Relaxed structures: In0.6875Al0.0625Ga0.25As0.6875P0.3125/InAs0.8125P0.1875 on InP(001)

Each layer is strained to the substrate's lattice, and an alloy is one quasirandom cell.

Bulk In0.6875Al0.0625Ga0.25As0.6875P0.3125, strained in its (001) plane (1 Al, 11 As, 4 Ga, 11 In and 5 P atoms), relaxed in r2SCAN+rVV10:
32
Lattice="8.3226 0 0 0 8.3226 0 0 0 11.7604" pbc="T T T"
In 4.214 0.046 0.739
Ga 4.209 4.124 0.714
Ga 8.279 4.175 0.691
In 8.285 8.3 0.703
As 2.076 4.152 2.014
As 6.252 4.073 2.134
As 2.068 8.319 2.223
As 6.273 0.101 2.34
In 2.005 2.14 3.691
Al 6.305 2.142 3.686
In 2.098 6.174 3.711
In 6.218 6.19 3.684
As 4.262 2.096 5.047
P 8.203 2.199 5.144
P 4.183 6.237 5.178
As 8.291 6.136 5.26
In 4.241 0.003 6.634
In 8.246 0.081 6.62
Ga 8.23 4.085 6.615
In 4.235 4.167 6.626
As 1.971 4.148 7.952
P 6.343 4.069 8.077
As 2.075 8.312 8.1
P 6.253 0.1 8.214
Ga 6.27 2.134 9.494
In 6.304 6.197 9.531
In 2.074 2.126 9.569
In 2.014 6.172 9.606
As 4.283 2.188 10.967
As 8.216 2.171 11.007
As 4.189 6.144 11.082
P 8.289 6.138 11.112

A superlattice of the two layers (2 Al, 37 As, 6 Ga, 40 In and 11 P atoms), relaxed in r2SCAN:
96
Lattice="8.3226 0 0 0 8.3226 0 0 0 36.3186" pbc="T T T"
In 8.313 0.001 0.696
Ga 4.177 4.18 0.677
Ga 8.314 4.16 0.692
In 4.18 8.309 0.73
As 2.086 4.185 2.032
As 6.243 4.075 2.085
As 2.065 8.303 2.248
As 6.267 0.104 2.297
In 6.224 6.191 3.648
In 2.021 2.148 3.676
Al 6.293 2.145 3.65
In 2.095 6.178 3.745
As 4.271 2.098 5.038
P 8.199 2.201 5.108
P 4.202 6.238 5.169
As 8.274 6.137 5.255
In 4.246 0.004 6.623
In 8.243 0.089 6.6
Ga 8.225 4.079 6.592
In 4.24 4.167 6.617
As 1.966 4.144 7.932
P 6.349 4.065 8.062
As 2.074 8.311 8.084
P 6.257 0.099 8.201
Ga 6.277 2.133 9.476
In 6.308 6.193 9.515
In 2.069 2.126 9.556
In 2.01 6.166 9.591
As 4.29 2.195 10.937
As 8.211 2.167 10.998
As 4.192 6.13 11.061
P 8.286 6.134 11.106
In 4.225 0.047 12.447
Ga 8.272 4.169 12.446
Ga 4.218 4.114 12.465
In 8.272 8.297 12.46
As 2.079 4.132 13.751
As 2.09 0.008 13.927
As 6.253 4.065 13.913
As 6.247 0.096 14.09
In 2.018 2.122 15.432
In 2.129 6.184 15.395
Al 6.295 2.121 15.462
In 6.196 6.196 15.458
As 4.25 2.111 16.842
P 8.219 2.107 16.877
As 0.019 6.219 16.933
P 4.145 6.218 16.945
In 8.303 0.048 18.41
In 4.172 4.176 18.447
In 4.171 8.312 18.392
In 8.304 4.114 18.463
As 2.083 0.015 19.969
As 2.083 4.153 20.006
As 6.232 4.173 20.038
As 6.231 8.314 20
In 2.085 2.074 21.569
In 6.233 2.072 21.571
In 2.105 6.255 21.566
In 6.212 6.254 21.609
As 4.158 2.08 23.139
As 8.321 2.08 23.14
As 0.009 6.247 23.139
P 4.147 6.246 23.103
In 4.157 4.214 24.645
In 4.157 8.274 24.645
In 0.001 0.002 24.717
In 0.001 4.164 24.717
As 6.215 8.317 26.248
As 2.105 4.169 26.263
As 6.215 4.17 26.259
As 2.105 8.319 26.253
In 2.128 2.075 27.828
In 6.194 2.075 27.827
In 2.123 6.251 27.835
In 6.199 6.251 27.834
As 0.001 2.066 29.365
P 4.16 2.065 29.357
As 0 6.261 29.354
P 4.161 6.259 29.354
In 4.16 4.163 30.801
In 0.004 4.175 30.906
In 4.159 8.321 30.864
In 0.003 8.311 30.965
As 2.118 4.189 32.42
As 6.208 4.175 32.409
As 2.115 8.298 32.508
As 6.209 8.309 32.498
In 2.095 2.121 33.992
In 6.231 2.12 34.001
In 6.174 6.2 34.05
In 2.152 6.201 34.087
As 0.007 2.18 35.557
As 4.158 2.172 35.583
P 4.183 6.15 35.645
As 8.306 6.141 35.567
